Relaxed structures from a DFT study of dmap adsorbed on Al-terminated θ-CuAl2(001) precovered with 2.7 dmap per nm²

They can include metastable forms and reference structures, such as a clean host or a free molecule. Learned potentials proposed many of the starting structures, and made any amorphous part.

A slab (Al80C30Cu30H72N6O6), relaxed in rev-vdW-DF2 with the first 60 atoms held:
224
Lattice="13.5152 0 0 0 13.5152 0 0 0 27.5" pbc="T T F"
Al 2.275 0.068 6
Al 5.474 0.428 6
Al 13.447 2.275 6
Al 3.131 2.635 6
Al 7.681 2.771 6
Al 10.88 3.131 6
Al 5.338 4.978 6
Al 8.537 5.338 6
Al 13.087 5.474 6
Al 2.771 5.834 6
Al 10.744 7.681 6
Al 0.428 8.041 6
Al 4.978 8.177 6
Al 8.177 8.537 6
Al 2.635 10.384 6
Al 5.834 10.744 6
Al 10.384 10.88 6
Al 0.068 11.24 6
Al 8.041 13.087 6
Al 11.24 13.447 6
Cu 0 0 7.218
Cu 9.461 1.352 7.218
Cu 5.406 2.703 7.218
Cu 1.352 4.055 7.218
Cu 10.812 5.406 7.218
Cu 6.758 6.758 7.218
Cu 2.703 8.109 7.218
Cu 12.164 9.461 7.218
Cu 8.109 10.812 7.218
Cu 4.055 12.164 7.218
Al 3.987 0.924 8.435
Al 7.186 1.284 8.435
Al 11.736 1.419 8.435
Al 1.419 1.779 8.435
Al 9.393 3.627 8.435
Al 12.591 3.987 8.435
Al 3.627 4.122 8.435
Al 6.826 4.482 8.435
Al 1.284 6.33 8.435
Al 4.482 6.69 8.435
Al 9.033 6.826 8.435
Al 12.232 7.186 8.435
Al 6.69 9.033 8.435
Al 9.889 9.393 8.435
Al 0.924 9.529 8.435
Al 4.122 9.889 8.435
Al 12.096 11.736 8.435
Al 1.779 12.096 8.435
Al 6.33 12.232 8.435
Al 9.529 12.591 8.435
Cu 0 0 9.653
Cu 9.461 1.352 9.653
Cu 5.406 2.703 9.653
Cu 1.352 4.055 9.653
Cu 10.812 5.406 9.653
Cu 6.758 6.758 9.653
Cu 2.703 8.109 9.653
Cu 12.164 9.461 9.653
Cu 8.109 10.812 9.653
Cu 4.055 12.164 9.653
Al 5.55 0.374 10.718
Al 13.384 2.28 10.742
Al 3.114 2.546 10.701
Al 10.649 7.739 10.694
Al 0.401 7.997 10.712
Al 5.038 8.3 10.685
Al 11.19 13.395 10.688
Al 7.702 2.744 10.815
Al 10.815 3.129 10.818
Al 5.283 5.014 10.779
Al 8.554 5.301 10.763
Al 13.076 5.485 10.771
Al 2.791 5.861 10.838
Al 2.656 10.409 10.843
Al 10.322 10.849 10.822
Al 0.087 11.257 10.822
Al 2.273 13.501 10.829
Al 8.114 8.621 10.907
Al 5.922 10.859 10.945
Al 8.118 13.03 10.886
Cu 5.466 2.712 12.106
Cu 1.395 4.125 12.105
Cu 10.81 5.346 12.119
Cu 6.825 6.749 12.115
Cu 2.728 8.123 12.123
Cu 12.134 9.567 12.128
Cu 0.039 13.481 12.128
Cu 9.394 1.358 12.192
Cu 4.069 12.123 12.234
Cu 8.107 10.891 12.481
Al 7.033 4.431 12.83
Al 0.946 9.63 12.849
Al 1.508 1.834 12.932
Al 9.188 7.016 12.888
Al 12.164 7.258 12.95
Al 11.686 11.952 12.896
Al 6.984 0.876 12.976
Al 4.017 0.964 12.976
Al 11.739 1.369 12.956
Al 12.656 3.87 12.959
Al 3.666 4.094 12.973
Al 1.093 6.447 12.985
Al 4.593 6.808 13.015
Al 4.446 9.728 12.98
Al 10.019 9.476 13.398
Al 9.933 3.47 13.499
Al 6.952 8.839 13.542
Al 1.915 12.566 13.478
Al 9.276 12.932 13.813
Al 6.031 11.962 13.934
O 8.204 3.958 14.19
O 1.348 10.856 14.191
O 4.101 5.429 14.273
H 2.536 6.433 15.187
O 7.158 8.464 15.268
H 2.158 3.99 15.382
H 12.072 10.688 15.418
H 0.325 0.975 15.531
H 5.798 3.991 15.482
H 11.692 5.228 15.513
C 3.379 5.777 15.492
H 8.878 7.382 15.513
H 12.274 8.437 15.513
O 9.423 13.436 15.541
H 2.607 1.491 15.637
H 6.519 2.367 15.628
N 10.383 3.582 15.638
C 7.954 3.996 15.609
H 9.967 5.646 15.6
H 10.866 7.365 15.61
H 1.054 8.496 15.552
H 2.749 9.032 15.62
N 10.417 9.433 15.581
C 1.296 10.643 15.612
H 13.238 12.828 15.554
N 1.847 13.039 15.609
H 12.395 2.957 15.7
H 10.553 11.539 15.699
O 5.546 11.978 15.664
H 3.839 0.205 15.857
H 11.184 1.648 15.872
H 7.987 5.055 15.927
H 4.813 7.354 15.898
H 0.256 10.787 15.948
H 8.945 2.135 16
C 6.598 3.413 15.965
C 10.735 4.967 15.989
C 11.284 8.306 15.972
C 1.736 9.242 15.993
C 11.13 10.656 15.979
H 3.221 11.522 15.97
C 0.488 13.496 15.973
C 2.817 0.523 16.11
C 2.826 4.497 16.123
C 8.257 8.131 16.06
H 8.541 10.252 16.052
C 11.432 2.681 16.151
C 9.086 3.201 16.233
H 5.46 9.381 16.179
C 2.166 11.724 16.213
H 3.675 3.821 16.324
C 9.134 9.37 16.337
C 4.307 6.53 16.423
H 0.192 4.926 16.518
H 7.164 0.279 16.702
H 5.079 5.852 16.819
H 1.073 6.46 16.755
C 5.74 11.381 16.942
H 8.958 11.971 16.946
C 9.179 13.053 16.884
C 5.153 9.978 17.042
H 11.315 13.148 17.023
H 0.39 0.041 17.073
H 6.447 3.451 17.057
H 10.813 5.081 17.088
H 11.391 8.275 17.075
H 1.722 9.121 17.09
H 4.06 10.013 17.115
H 11.314 10.65 17.07
H 6.829 11.32 17.148
H 2.718 0.617 17.207
C 0.889 5.47 17.194
H 7.119 6.665 17.188
H 11.495 2.77 17.252
H 9.108 3.342 17.331
H 3.748 6.94 17.277
H 2.037 11.757 17.312
C 7.97 0.275 17.45
N 2.137 4.745 17.388
C 7.81 7.497 17.379
H 9.382 9.454 17.415
H 1.206 2.816 17.551
H 8.208 1.308 17.734
H 4.029 12.415 17.68
C 10.472 13.281 17.716
H 8.68 7.117 17.939
H 7.288 8.232 18.011
H 5.507 9.477 17.956
C 5.06 12.271 18.01
H 5.516 13.284 18.041
H 10.51 0.823 18.066
C 1.893 3.502 18.102
H 0.394 5.614 18.167
H 2.843 2.972 18.268
H 7.596 13.288 18.348
H 12.699 11.975 18.368
N 10.686 12.369 18.845
H 1.441 3.721 19.08
C 12.094 12.335 19.213
N 4.971 11.669 19.34
H 6.973 11.015 19.375
H 12.485 13.335 19.517
H 3.033 12.396 19.695
H 8.816 12.662 19.773
C 6.249 11.54 20.016
C 9.883 12.709 20.01
H 12.239 11.646 20.059
C 4.025 12.387 20.173
H 6.683 12.528 20.299
H 10.107 0.219 20.391
H 4.327 13.447 20.356
H 10.084 11.991 20.819
H 6.124 10.956 20.94
H 3.932 11.89 21.15

A slab (Al80C30Cu30H72N6O6), relaxed in rev-vdW-DF2 with the first 60 atoms held:
224
Lattice="13.5152 0 0 0 13.5152 0 0 0 27.5" pbc="T T F"
Al 2.275 0.068 6
Al 5.474 0.428 6
Al 13.447 2.275 6
Al 3.131 2.635 6
Al 7.681 2.771 6
Al 10.88 3.131 6
Al 5.338 4.978 6
Al 8.537 5.338 6
Al 13.087 5.474 6
Al 2.771 5.834 6
Al 10.744 7.681 6
Al 0.428 8.041 6
Al 4.978 8.177 6
Al 8.177 8.537 6
Al 2.635 10.384 6
Al 5.834 10.744 6
Al 10.384 10.88 6
Al 0.068 11.24 6
Al 8.041 13.087 6
Al 11.24 13.447 6
Cu 0 0 7.218
Cu 9.461 1.352 7.218
Cu 5.406 2.703 7.218
Cu 1.352 4.055 7.218
Cu 10.812 5.406 7.218
Cu 6.758 6.758 7.218
Cu 2.703 8.109 7.218
Cu 12.164 9.461 7.218
Cu 8.109 10.812 7.218
Cu 4.055 12.164 7.218
Al 3.987 0.924 8.435
Al 7.186 1.284 8.435
Al 11.736 1.419 8.435
Al 1.419 1.779 8.435
Al 9.393 3.627 8.435
Al 12.591 3.987 8.435
Al 3.627 4.122 8.435
Al 6.826 4.482 8.435
Al 1.284 6.33 8.435
Al 4.482 6.69 8.435
Al 9.033 6.826 8.435
Al 12.232 7.186 8.435
Al 6.69 9.033 8.435
Al 9.889 9.393 8.435
Al 0.924 9.529 8.435
Al 4.122 9.889 8.435
Al 12.096 11.736 8.435
Al 1.779 12.096 8.435
Al 6.33 12.232 8.435
Al 9.529 12.591 8.435
Cu 0 0 9.653
Cu 9.461 1.352 9.653
Cu 5.406 2.703 9.653
Cu 1.352 4.055 9.653
Cu 10.812 5.406 9.653
Cu 6.758 6.758 9.653
Cu 2.703 8.109 9.653
Cu 12.164 9.461 9.653
Cu 8.109 10.812 9.653
Cu 4.055 12.164 9.653
Al 5.552 0.373 10.717
Al 13.383 2.281 10.741
Al 3.113 2.546 10.699
Al 10.648 7.739 10.694
Al 0.402 7.998 10.714
Al 5.038 8.3 10.685
Al 11.19 13.395 10.685
Al 7.703 2.741 10.818
Al 10.814 3.127 10.82
Al 5.282 5.014 10.778
Al 8.553 5.299 10.761
Al 13.076 5.483 10.773
Al 2.79 5.862 10.839
Al 2.659 10.409 10.845
Al 10.324 10.848 10.82
Al 0.091 11.256 10.82
Al 2.275 13.502 10.827
Al 8.114 8.621 10.908
Al 5.923 10.858 10.944
Al 8.12 13.029 10.886
Cu 5.467 2.711 12.106
Cu 1.393 4.126 12.105
Cu 10.808 5.34 12.121
Cu 6.824 6.751 12.116
Cu 2.729 8.125 12.126
Cu 12.141 9.564 12.124
Cu 0.042 13.481 12.127
Cu 9.395 1.352 12.197
Cu 4.075 12.124 12.236
Cu 8.114 10.886 12.476
Al 7.03 4.433 12.829
Al 1.507 1.836 12.929
Al 9.185 7.007 12.888
Al 12.165 7.252 12.944
Al 0.95 9.636 12.854
Al 11.688 11.952 12.888
Al 6.985 0.87 12.978
Al 4.016 0.966 12.969
Al 11.741 1.367 12.957
Al 12.655 3.868 12.966
Al 3.664 4.092 12.972
Al 1.095 6.448 12.988
Al 4.592 6.806 13.014
Al 4.451 9.728 12.981
Al 10.026 9.462 13.388
Al 9.926 3.464 13.503
Al 6.96 8.84 13.547
Al 1.92 12.57 13.475
Al 9.279 12.918 13.816
Al 6.045 11.952 13.937
O 8.195 3.958 14.192
O 1.343 10.867 14.196
O 4.101 5.426 14.272
H 2.55 6.443 15.194
O 7.172 8.488 15.277
H 12.111 10.643 15.337
H 2.155 3.996 15.375
H 0.345 0.989 15.517
H 5.78 3.962 15.469
H 11.68 5.2 15.531
C 3.386 5.776 15.494
H 8.881 7.386 15.513
H 12.287 8.391 15.49
H 2.628 1.504 15.619
H 6.513 2.342 15.616
N 10.366 3.558 15.645
C 7.937 3.981 15.609
H 9.956 5.622 15.625
H 10.863 7.342 15.595
H 1.039 8.517 15.566
H 2.741 9.034 15.619
N 10.446 9.416 15.559
C 1.304 10.661 15.619
H 13.256 12.842 15.568
N 1.866 13.053 15.603
O 9.442 13.399 15.55
H 12.372 2.916 15.721
H 10.618 11.523 15.675
O 5.576 11.974 15.671
H 3.86 0.219 15.838
H 11.148 1.615 15.871
H 7.965 5.037 15.939
H 4.837 7.337 15.904
C 11.191 10.63 15.934
C 0.51 0 15.97
H 8.919 2.116 15.992
C 6.582 3.388 15.955
C 10.723 4.939 16.006
C 11.296 8.277 15.952
C 1.733 9.255 16
H 8.583 10.262 16.033
H 0.27 10.815 15.966
H 3.238 11.533 15.955
C 2.84 0.538 16.095
C 2.82 4.5 16.121
C 8.273 8.146 16.061
H 5.41 9.386 16.145
C 11.403 2.644 16.16
C 9.064 3.18 16.232
C 2.187 11.738 16.208
H 3.663 3.819 16.329
C 9.168 9.377 16.325
C 4.325 6.514 16.426
H 0.182 4.92 16.496
H 1.057 6.458 16.724
H 7.183 0.227 16.75
H 5.092 5.827 16.815
C 5.743 11.362 16.945
H 8.969 11.928 16.942
C 9.204 13.007 16.891
H 6.425 3.423 17.046
C 5.128 9.969 17.026
H 11.411 10.629 17.018
H 11.344 13.203 17.033
H 0.421 0.076 17.07
H 10.805 5.044 17.106
H 11.406 8.25 17.055
H 1.726 9.137 17.096
H 4.037 10.025 17.119
H 2.745 0.638 17.192
C 0.873 5.472 17.172
H 7.128 6.699 17.206
H 6.829 11.278 17.161
H 11.456 2.723 17.264
H 9.083 3.314 17.331
H 3.773 6.924 17.284
H 2.071 11.774 17.309
N 2.122 4.752 17.38
C 7.829 7.524 17.387
H 9.423 9.466 17.4
C 8.01 0.241 17.474
H 1.194 2.822 17.546
H 4.062 12.469 17.646
H 8.259 1.28 17.722
C 10.496 13.216 17.733
H 8.7 7.137 17.943
H 5.485 9.437 17.92
H 7.321 8.268 18.019
C 5.071 12.263 18.01
C 1.875 3.512 18.098
H 0.371 5.624 18.14
H 5.579 13.247 18.083
H 10.477 0.717 18.199
H 2.826 2.986 18.275
H 7.668 13.283 18.402
H 12.85 12.272 18.505
N 10.766 12.201 18.753
H 1.415 3.735 19.072
N 4.902 11.644 19.326
C 12.099 12.378 19.303
H 6.82 10.788 19.398
H 8.797 11.871 19.403
H 3.027 12.535 19.652
C 9.771 12.161 19.81
H 12.243 13.377 19.78
C 6.151 11.399 20.021
H 12.294 11.607 20.063
C 4.004 12.431 20.151
H 6.685 12.341 20.291
H 9.653 13.142 20.331
H 4.394 13.457 20.357
H 10.062 11.409 20.558
H 5.955 10.847 20.953
H 3.845 11.929 21.117

A slab (Al80C30Cu30H72N6O6), relaxed in rev-vdW-DF2 with the first 60 atoms held:
224
Lattice="13.5152 0 0 0 13.5152 0 0 0 27.5" pbc="T T F"
Al 2.275 0.068 6
Al 5.474 0.428 6
Al 13.447 2.275 6
Al 3.131 2.635 6
Al 7.681 2.771 6
Al 10.88 3.131 6
Al 5.338 4.978 6
Al 8.537 5.338 6
Al 13.087 5.474 6
Al 2.771 5.834 6
Al 10.744 7.681 6
Al 0.428 8.041 6
Al 4.978 8.177 6
Al 8.177 8.537 6
Al 2.635 10.384 6
Al 5.834 10.744 6
Al 10.384 10.88 6
Al 0.068 11.24 6
Al 8.041 13.087 6
Al 11.24 13.447 6
Cu 0 0 7.218
Cu 9.461 1.352 7.218
Cu 5.406 2.703 7.218
Cu 1.352 4.055 7.218
Cu 10.812 5.406 7.218
Cu 6.758 6.758 7.218
Cu 2.703 8.109 7.218
Cu 12.164 9.461 7.218
Cu 8.109 10.812 7.218
Cu 4.055 12.164 7.218
Al 3.987 0.924 8.435
Al 7.186 1.284 8.435
Al 11.736 1.419 8.435
Al 1.419 1.779 8.435
Al 9.393 3.627 8.435
Al 12.591 3.987 8.435
Al 3.627 4.122 8.435
Al 6.826 4.482 8.435
Al 1.284 6.33 8.435
Al 4.482 6.69 8.435
Al 9.033 6.826 8.435
Al 12.232 7.186 8.435
Al 6.69 9.033 8.435
Al 9.889 9.393 8.435
Al 0.924 9.529 8.435
Al 4.122 9.889 8.435
Al 12.096 11.736 8.435
Al 1.779 12.096 8.435
Al 6.33 12.232 8.435
Al 9.529 12.591 8.435
Cu 0 0 9.653
Cu 9.461 1.352 9.653
Cu 5.406 2.703 9.653
Cu 1.352 4.055 9.653
Cu 10.812 5.406 9.653
Cu 6.758 6.758 9.653
Cu 2.703 8.109 9.653
Cu 12.164 9.461 9.653
Cu 8.109 10.812 9.653
Cu 4.055 12.164 9.653
Al 5.552 0.432 10.744
Al 13.433 2.271 10.723
Al 10.921 3.093 10.744
Al 5.291 5.018 10.738
Al 8.5 5.243 10.681
Al 5.802 10.72 10.74
Al 10.417 10.948 10.714
Al 2.269 0.108 10.77
Al 3.1 2.611 10.788
Al 7.674 2.682 10.835
Al 13.124 5.46 10.814
Al 2.712 5.858 10.819
Al 10.667 7.695 10.784
Al 0.426 8.014 10.796
Al 4.935 8.211 10.782
Al 2.612 10.379 10.758
Al 8.086 13.1 10.832
Al 8.164 8.567 10.868
Al 0.031 11.217 10.906
Al 11.273 13.489 10.882
Cu 10.877 5.417 12.109
Cu 6.756 6.864 12.111
Cu 12.138 9.374 12.083
Cu 4.133 12.24 12.093
Cu 9.513 1.319 12.203
Cu 5.469 2.659 12.166
Cu 1.368 4.056 12.158
Cu 2.599 8.068 12.187
Cu 8.079 10.813 12.155
Cu 13.451 13.434 12.233
Al 3.837 1.005 12.917
Al 9.398 3.704 12.925
Al 12.495 3.673 12.938
Al 3.749 4.216 12.888
Al 12.441 7.093 12.878
Al 1.872 12.033 12.903
Al 6.411 12.439 12.888
Al 6.896 4.578 12.952
Al 9.036 6.757 12.97
Al 6.299 9.222 12.977
Al 9.812 12.422 12.989
Al 1.085 1.84 13.147
Al 4.521 6.722 13.051
Al 9.912 9.468 13.069
Al 0.89 9.62 13.152
Al 3.769 10.02 13.269
Al 12.262 11.471 13.427
Al 7.423 1.838 13.506
Al 1.782 6.107 13.521
Al 11.637 1.181 13.613
O 6.846 0.156 14.248
O 2.534 1.378 14.316
O 0.068 6.622 14.304
O 9.391 8.052 14.341
O 13.488 10.539 14.641
H 7.518 8.657 15.006
H 3.969 12.855 15.215
O 11.146 1.119 15.337
H 1.576 13.3 15.271
H 7.658 6.246 15.439
C 8.462 8.266 15.447
C 2.273 0.609 15.532
H 11.759 4.862 15.473
H 8.513 11.927 15.461
N 7.614 2.306 15.636
H 2.892 3.83 15.57
H 8.499 4.223 15.625
H 11.151 6.536 15.56
H 11.721 8.861 15.591
H 6.864 11.264 15.582
H 5.49 2.252 15.68
H 9.655 2.846 15.707
H 4.157 5.079 15.697
N 2.185 5.817 15.686
C 13.303 6.38 15.7
C 6.997 13.431 15.663
H 6.214 3.864 15.786
H 0.645 4.41 15.793
H 3.619 7.348 15.838
H 8.97 0.755 15.864
H 9.412 10.143 15.907
C 3.6 0.019 16.006
C 11.907 5.843 15.956
H 1.951 7.911 15.954
H 0.68 9.181 15.983
C 13.487 10.029 15.986
C 7.538 12.053 15.954
H 6.008 0.029 16.13
H 4.306 0.869 16.068
H 0.772 2.042 16.104
C 6.318 2.821 16.121
C 8.687 3.233 16.056
C 3.163 4.779 16.055
C 8.185 6.932 16.148
C 7.941 0.976 16.19
C 0.855 5.418 16.192
H 13.407 7.342 16.229
H 12.8 0.361 16.332
C 2.631 7.107 16.253
H 10.78 12.314 16.294
H 9.157 6.477 16.399
C 9.011 9.269 16.434
C 12.109 9.542 16.362
H 11.432 10.399 16.437
H 3.857 10.942 16.372
C 11.759 0.689 16.531
H 5.956 8.342 16.5
C 1.631 1.521 16.554
H 5.516 6.618 16.637
H 1.579 11.282 16.712
H 13.488 12.034 16.728
H 2.35 2.276 16.904
H 12.343 2.703 16.925
C 0.509 11.097 16.941
H 11.75 5.737 17.044
H 9.803 8.818 17.047
H 7.67 11.919 17.04
C 6.049 7.453 17.145
H 8.215 9.595 17.114
C 10.995 13.014 17.115
H 6.267 2.776 17.226
H 8.699 3.303 17.161
H 3.181 4.649 17.156
H 7.91 1.002 17.299
H 0.855 5.375 17.3
H 12.103 9.036 17.34
C 4.169 11.508 17.264
H 5.278 11.563 17.266
N 3.529 12.818 17.281
H 1.266 0.948 17.419
H 2.687 7.052 17.357
N 7.442 7.124 17.39
C 11.834 1.901 17.483
H 10.037 13.33 17.554
H 10.8 2.264 17.677
H 7.046 5.08 17.924
H 11.57 12.479 17.886
H 5.539 7.662 18.098
H 0.624 8.686 18.204
H 3.865 10.941 18.158
C 7.554 5.998 18.299
C 3.988 0.088 18.415
H 5.08 0.314 18.365
H 0.466 3.178 18.403
N 0.29 10.768 18.352
H 3.444 1.039 18.479
H 8.613 5.757 18.471
H 2.088 9.622 18.632
N 12.547 1.678 18.749
C 0.982 9.56 18.768
H 0.129 12.802 18.888
C 13.262 2.873 19.174
C 0.635 11.884 19.224
H 1.726 12.091 19.243
H 7.097 6.261 19.265
H 3.807 13.047 19.348
H 12.579 3.734 19.373
H 11.155 0.301 19.545
C 11.666 1.23 19.82
H 0.782 9.375 19.834
H 10.891 1.992 20.068
H 0.302 2.664 20.101
H 0.307 11.66 20.251
H 12.258 1.036 20.728

A slab (Al80C30Cu30H72N6O6), relaxed in rev-vdW-DF2 with the first 60 atoms held:
224
Lattice="13.5152 0 0 0 13.5152 0 0 0 27.5" pbc="T T F"
Al 2.275 0.068 6
Al 5.474 0.428 6
Al 13.447 2.275 6
Al 3.131 2.635 6
Al 7.681 2.771 6
Al 10.88 3.131 6
Al 5.338 4.978 6
Al 8.537 5.338 6
Al 13.087 5.474 6
Al 2.771 5.834 6
Al 10.744 7.681 6
Al 0.428 8.041 6
Al 4.978 8.177 6
Al 8.177 8.537 6
Al 2.635 10.384 6
Al 5.834 10.744 6
Al 10.384 10.88 6
Al 0.068 11.24 6
Al 8.041 13.087 6
Al 11.24 13.447 6
Cu 0 0 7.218
Cu 9.461 1.352 7.218
Cu 5.406 2.703 7.218
Cu 1.352 4.055 7.218
Cu 10.812 5.406 7.218
Cu 6.758 6.758 7.218
Cu 2.703 8.109 7.218
Cu 12.164 9.461 7.218
Cu 8.109 10.812 7.218
Cu 4.055 12.164 7.218
Al 3.987 0.924 8.435
Al 7.186 1.284 8.435
Al 11.736 1.419 8.435
Al 1.419 1.779 8.435
Al 9.393 3.627 8.435
Al 12.591 3.987 8.435
Al 3.627 4.122 8.435
Al 6.826 4.482 8.435
Al 1.284 6.33 8.435
Al 4.482 6.69 8.435
Al 9.033 6.826 8.435
Al 12.232 7.186 8.435
Al 6.69 9.033 8.435
Al 9.889 9.393 8.435
Al 0.924 9.529 8.435
Al 4.122 9.889 8.435
Al 12.096 11.736 8.435
Al 1.779 12.096 8.435
Al 6.33 12.232 8.435
Al 9.529 12.591 8.435
Cu 0 0 9.653
Cu 9.461 1.352 9.653
Cu 5.406 2.703 9.653
Cu 1.352 4.055 9.653
Cu 10.812 5.406 9.653
Cu 6.758 6.758 9.653
Cu 2.703 8.109 9.653
Cu 12.164 9.461 9.653
Cu 8.109 10.812 9.653
Cu 4.055 12.164 9.653
Al 2.26 0.117 10.742
Al 3.105 2.614 10.721
Al 7.692 2.806 10.732
Al 0.413 7.952 10.696
Al 5.79 10.68 10.68
Al 10.428 10.982 10.665
Al 11.271 0.024 10.84
Al 13.451 2.245 10.827
Al 10.875 3.104 10.844
Al 5.364 4.995 10.85
Al 8.546 5.303 10.75
Al 13.089 5.41 10.841
Al 2.831 5.823 10.768
Al 10.754 7.673 10.829
Al 4.974 8.107 10.798
Al 8.253 8.509 10.79
Al 2.594 10.376 10.811
Al 0.084 11.22 10.803
Al 7.934 13.145 10.795
Al 5.412 0.462 10.888
Cu 5.37 2.732 12.135
Cu 2.799 8.068 12.147
Cu 12.175 9.421 12.099
Cu 8.082 10.863 12.075
Cu 3.988 12.246 12.128
Cu 13.472 0.017 12.215
Cu 9.427 1.392 12.17
Cu 1.337 3.968 12.195
Cu 10.83 5.363 12.151
Cu 6.794 6.763 12.16
Al 3.646 4.276 12.893
Al 6.65 9.13 12.884
Al 1.723 12.033 12.936
Al 9.587 12.556 12.874
Al 3.579 1.128 12.988
Al 7.153 1.367 13.034
Al 12.496 3.655 12.979
Al 7.105 4.386 12.979
Al 1.284 6.32 13.012
Al 9.08 6.804 13.024
Al 12.358 7.12 13.012
Al 0.883 9.265 13.033
Al 9.914 9.55 12.96
Al 4.21 9.962 12.967
Al 11.991 11.696 12.968
Al 6.249 12.179 12.996
Al 11.54 1.157 13.486
Al 9.599 3.604 13.48
Al 4.729 7.168 13.465
Al 1.066 1.791 13.653
O 4.167 5.495 14.232
O 1.399 10.628 14.219
O 9.463 8.249 14.263
O 6.699 13.489 14.314
O 10.164 3.732 15.164
H 4.95 0.486 15.307
H 8.955 0.543 15.306
O 0.764 1.738 15.421
H 13.057 4.737 15.374
H 11.184 8.27 15.441
H 4.044 3.101 15.532
H 5.721 3.686 15.509
H 10.2 5.999 15.546
H 7.102 8.063 15.533
H 9.818 12.513 15.464
C 5.991 0.201 15.571
N 11.05 0.701 15.65
C 4.288 5.26 15.648
N 5.058 7.58 15.617
C 10.087 8.166 15.58
H 6.004 9.469 15.625
C 1.058 10.942 15.597
H 0.108 11.495 15.584
H 2.228 12.777 15.585
H 6.959 2.131 15.67
H 0.458 8.875 15.712
H 11.942 12.323 15.652
C 9.752 0.027 15.848
H 1.761 4.074 15.771
H 6.32 5.927 15.807
H 2.944 7.552 15.845
H 3.694 9.158 15.751
H 5.274 11.689 15.935
H 13.075 0.185 15.954
C 4.73 3.852 15.952
C 6.183 8.449 15.993
H 10.086 10.269 15.966
H 3.146 11.298 15.972
H 3.308 5.468 16.109
C 2.184 11.812 16.12
H 9.005 2.35 16.157
C 5.321 6.238 16.162
C 9.799 6.809 16.176
C 3.812 8.146 16.161
H 8.509 9.516 16.241
H 7.008 11.962 16.249
C 12.08 13.288 16.16
H 2.627 1.809 16.311
H 12.057 2.443 16.322
C 9.943 2.918 16.283
H 0.415 6.024 16.258
H 8.716 6.637 16.289
C 6.657 1.32 16.351
C 13.243 5.152 16.378
C 9.6 9.378 16.399
C 0.829 9.658 16.401
C 6.005 12.408 16.378
C 11.096 1.936 16.497
C 1.567 2.087 16.522
C 1.543 3.606 16.747
H 12.282 5.517 16.767
H 1.795 9.299 16.819
H 7.534 0.953 16.895
H 9.512 13.499 16.929
H 4.79 3.703 17.043
H 5.97 1.739 17.096
H 6.295 8.466 17.094
N 0.266 4.124 17.249
H 10.273 6.726 17.164
H 2.067 12.018 17.188
H 11.946 13.143 17.25
H 5.324 6.258 17.27
H 12.759 7.782 17.253
H 3.852 8.192 17.267
H 2.361 3.882 17.444
H 8.947 4.484 17.4
H 4.176 0.416 17.488
C 9.762 3.762 17.55
N 13.359 9.782 17.476
H 1.129 0.272 17.645
H 11.081 1.589 17.552
C 1.131 1.358 17.794
H 10.684 4.314 17.79
N 9.942 9.316 17.821
H 11.096 11.058 17.796
N 5.814 12.628 17.808
C 13.109 8.461 18.041
H 0.12 1.674 18.086
H 0.273 11.733 18.179
C 4.523 13.172 18.202
H 8.713 7.653 18.275
H 7.145 11.109 18.347
H 9.395 11.339 18.313
H 3.74 12.39 18.276
H 9.506 3.121 18.409
H 5.423 10.611 18.428
C 10.255 10.632 18.357
H 0.511 8.019 18.498
C 0.263 10.694 18.532
H 1.824 1.587 18.62
C 0.349 4.578 18.626
C 8.939 8.658 18.648
C 6.135 11.457 18.594
H 7.983 9.224 18.698
H 1.056 5.435 18.754
H 12.323 8.525 18.805
H 1.276 10.446 18.931
H 12.872 4.906 18.972
H 4.612 0.132 19.193
H 0.686 3.762 19.281
H 10.551 10.538 19.414
H 13.064 10.633 19.365
H 9.323 8.56 19.675
H 6.108 11.709 19.666
